Relaxed structures: P63/mmc Na3Sb(0001) on C2/m MnPS3(001)

4 cells of Na3Sb(0001) on 3 of MnPS3(001), with [2-1-10] along [010]; the film is strained by −1.5% and −1.5% in the plane and +0.4% along its normal. The learned potential PET-MAD placed the film on the substrate, for up to three pairs of terminations. DFT then relaxed up to 6 Å on each side of the interface, with the rest of the substrate held and the rest of the film rigid, and the same atoms of each slab alone.

The interface (18 Mn, 60 Na, 18 P, 54 S and 20 Sb atoms), relaxed in r2SCAN+rVV10:
170
Lattice="0 10.4383 0 -9.0411 5.2192 0 0 0 53.76" pbc="T T F"
S -2.995 3.523 6.537
S -5.934 5.219 6.545
S -9.023 6.915 6.537
S -2.995 6.915 6.537
S -6.009 8.742 6.537
S -8.947 10.438 6.545
S -2.92 10.438 6.545
S -6.009 12.134 6.537
S -9.023 13.962 6.537
P -3.972 5.219 7.057
P -6.986 10.438 7.057
P -0.959 10.438 7.057
Mn -0.961 3.475 8.154
Mn -6.989 6.963 8.154
Mn -0.961 6.963 8.154
Mn -3.975 8.694 8.154
Mn -3.975 12.182 8.154
Mn -6.989 13.913 8.154
P -3.978 5.219 9.251
P -6.992 10.438 9.251
P -0.964 10.438 9.251
S -1.941 1.696 9.771
S -4.955 3.523 9.771
S -8.044 5.219 9.763
S -2.017 5.219 9.763
S -4.955 6.915 9.771
S -7.968 8.742 9.771
S -1.941 8.742 9.771
S -5.03 10.438 9.763
S -7.968 12.134 9.771
S -1.008 3.523 13.034
S -3.946 5.219 13.042
S -7.035 6.915 13.034
S -1.008 6.915 13.034
S -4.022 8.742 13.034
S -6.96 10.438 13.042
S -0.932 10.438 13.042
S -4.022 12.134 13.034
S -7.035 13.962 13.034
P -8.012 5.219 13.554
P -1.985 5.219 13.554
P -4.998 10.438 13.554
Mn -1.988 1.744 14.651
Mn -5.001 3.475 14.651
Mn -5.001 6.963 14.651
Mn -8.015 8.694 14.651
Mn -1.988 8.694 14.651
Mn -8.015 12.182 14.651
P -8.018 5.219 15.748
P -1.99 5.219 15.748
P -5.004 10.438 15.748
S -2.967 3.523 16.268
S -6.057 5.219 16.26
S -0.029 5.219 16.26
S -8.995 6.915 16.268
S -2.967 6.915 16.268
S -5.981 8.742 16.268
S -3.043 10.438 16.26
S -5.981 12.134 16.268
S -8.995 13.962 16.268
S -2.031 1.707 19.525
S -5.039 3.513 19.529
S -7.986 5.226 19.521
S -1.971 5.215 19.535
S -5.039 6.928 19.535
S -8.054 8.725 19.541
S -2.041 8.737 19.516
S -4.989 10.439 19.546
S -8.054 12.13 19.511
P -6.019 5.219 20.032
P 0.001 5.214 20.033
P -3.014 10.442 20.034
Mn -0.003 1.733 21.111
Mn -3.011 3.477 21.112
Mn -3.012 6.965 21.111
Mn -6.025 8.696 21.12
Mn -6.041 12.182 21.11
Mn -9.038 13.916 21.073
P -6.025 5.211 22.241
P -0.009 5.223 22.242
P -3.007 10.445 22.243
S -0.975 6.947 22.723
S -1.031 10.42 22.723
S -7.034 13.953 22.729
S -0.981 3.504 22.765
S -4.05 5.229 22.763
S -7.006 6.919 22.761
S -3.999 8.742 22.763
S -7.078 10.436 22.759
S -4.011 12.147 22.761
Na -3.018 3.479 25.096
Na -7.862 5.575 25.216
Na -2.474 8.607 25.238
Na -7.743 11.742 25.264
Na -4.549 6.107 26.491
Na -9.008 8.679 26.461
Na -4.547 11.27 26.461
Sb -1.498 6.061 26.866
Sb -6.029 8.688 26.885
Sb -1.518 11.271 26.863
Sb -6.038 13.911 26.866
Na -0.003 8.671 27.546
Na -3.014 3.442 28.336
Na -7.438 6.208 28.377
Na -3.189 8.653 28.386
Na -7.447 11.121 28.393
Na -1.524 6.031 29.989
Na -6.029 8.671 30.039
Na -1.527 11.302 29.991
Na -6.005 13.895 29.989
Sb -3.017 3.448 31.587
Na -0.004 3.448 31.587
Sb -7.538 6.057 31.587
Na -4.524 6.057 31.587
Sb -3.017 8.667 31.587
Na -0.004 8.667 31.587
Sb -7.538 11.277 31.587
Na -4.524 11.277 31.587
Na -1.51 6.057 33.16
Na -6.031 8.667 33.16
Na -1.51 11.277 33.16
Na -6.031 13.886 33.16
Na -3.017 3.448 34.745
Na -7.538 6.057 34.745
Na -3.017 8.667 34.745
Na -7.538 11.277 34.745
Na -0.004 3.448 36.318
Na -4.524 6.057 36.318
Sb -1.51 6.057 36.318
Sb -6.031 8.667 36.318
Na -0.004 8.667 36.318
Na -4.524 11.277 36.318
Sb -1.51 11.277 36.318
Sb -6.031 13.886 36.318
Na -3.017 3.448 37.891
Na -7.538 6.057 37.891
Na -3.017 8.667 37.891
Na -7.538 11.277 37.891
Na -1.51 6.057 39.475
Na -6.031 8.667 39.475
Na -1.51 11.277 39.475
Na -6.031 13.886 39.475
Sb -3.017 3.448 41.048
Na -0.004 3.448 41.048
Sb -7.538 6.057 41.048
Na -4.524 6.057 41.048
Sb -3.017 8.667 41.048
Na -0.004 8.667 41.048
Sb -7.538 11.277 41.048
Na -4.524 11.277 41.048
Na -1.51 6.057 42.621
Na -6.031 8.667 42.621
Na -1.51 11.277 42.621
Na -6.031 13.886 42.621
Na -3.02 3.446 44.15
Na -7.54 6.055 44.15
Na -3.02 8.665 44.15
Na -7.54 11.274 44.15
Na -0.004 3.452 45.653
Na -4.524 6.062 45.653
Na -0.004 8.671 45.653
Na -4.524 11.281 45.653
Sb -1.512 6.062 45.813
Sb -6.033 8.671 45.813
Sb -1.512 11.281 45.813
Sb -6.033 13.891 45.813
Na -3.015 3.454 47.219
Na -7.536 6.063 47.219
Na -3.015 8.673 47.219
Na -7.536 11.283 47.219

The strained slab of P63/mmc Na3Sb(0001) alone (60 Na and 20 Sb atoms), relaxed in r2SCAN+rVV10:
80
Lattice="0 10.4383 0 -9.0411 5.2192 0 0 0 35.84" pbc="T T F"
Na -3.003 3.448 7.023
Na -7.543 6.061 7.023
Na -3.001 8.669 7.022
Na -7.542 11.27 7.018
Sb -1.506 6.062 8.441
Sb -6.029 8.67 8.433
Sb -1.512 11.282 8.436
Sb -6.031 13.893 8.436
Na 0 3.449 8.633
Na -4.52 6.061 8.61
Na -0.001 8.675 8.643
Na -4.526 11.282 8.605
Na -3.015 3.443 10.077
Na -7.525 6.05 10.077
Na -3.03 8.66 10.081
Na -7.537 11.281 10.075
Na -1.505 6.055 11.624
Na -6.035 8.672 11.623
Na -1.508 11.272 11.619
Na -6.027 13.884 11.619
Sb -3.02 3.443 13.19
Na -0.007 3.443 13.19
Sb -7.541 6.053 13.19
Na -4.527 6.053 13.19
Sb -3.02 8.662 13.19
Na -0.007 8.662 13.19
Sb -7.541 11.272 13.19
Na -4.527 11.272 13.19
Na -1.514 6.053 14.763
Na -6.034 8.662 14.763
Na -1.514 11.272 14.763
Na -6.034 13.882 14.763
Na -3.02 3.443 16.348
Na -7.541 6.053 16.348
Na -3.02 8.662 16.348
Na -7.541 11.272 16.348
Na -0.007 3.443 17.921
Na -4.527 6.053 17.921
Sb -1.514 6.053 17.921
Sb -6.034 8.662 17.921
Na -0.007 8.662 17.921
Na -4.527 11.272 17.921
Sb -1.514 11.272 17.921
Sb -6.034 13.882 17.921
Na -3.02 3.443 19.494
Na -7.541 6.053 19.494
Na -3.02 8.662 19.494
Na -7.541 11.272 19.494
Na -1.514 6.053 21.078
Na -6.034 8.662 21.078
Na -1.514 11.272 21.078
Na -6.034 13.882 21.078
Sb -3.02 3.443 22.651
Na -0.007 3.443 22.651
Sb -7.541 6.053 22.651
Na -4.527 6.053 22.651
Sb -3.02 8.662 22.651
Na -0.007 8.662 22.651
Sb -7.541 11.272 22.651
Na -4.527 11.272 22.651
Na -1.514 6.053 24.224
Na -6.034 8.662 24.224
Na -1.514 11.272 24.224
Na -6.034 13.882 24.224
Na -3.023 3.441 25.753
Na -7.544 6.051 25.753
Na -3.023 8.66 25.753
Na -7.544 11.27 25.753
Na -0.007 3.447 27.256
Na -4.527 6.057 27.256
Na -0.007 8.667 27.256
Na -4.527 11.276 27.256
Sb -1.515 6.057 27.416
Sb -6.036 8.667 27.416
Sb -1.515 11.276 27.416
Sb -6.036 13.886 27.416
Na -3.018 3.449 28.822
Na -7.539 6.059 28.822
Na -3.018 8.668 28.822
Na -7.539 11.278 28.822
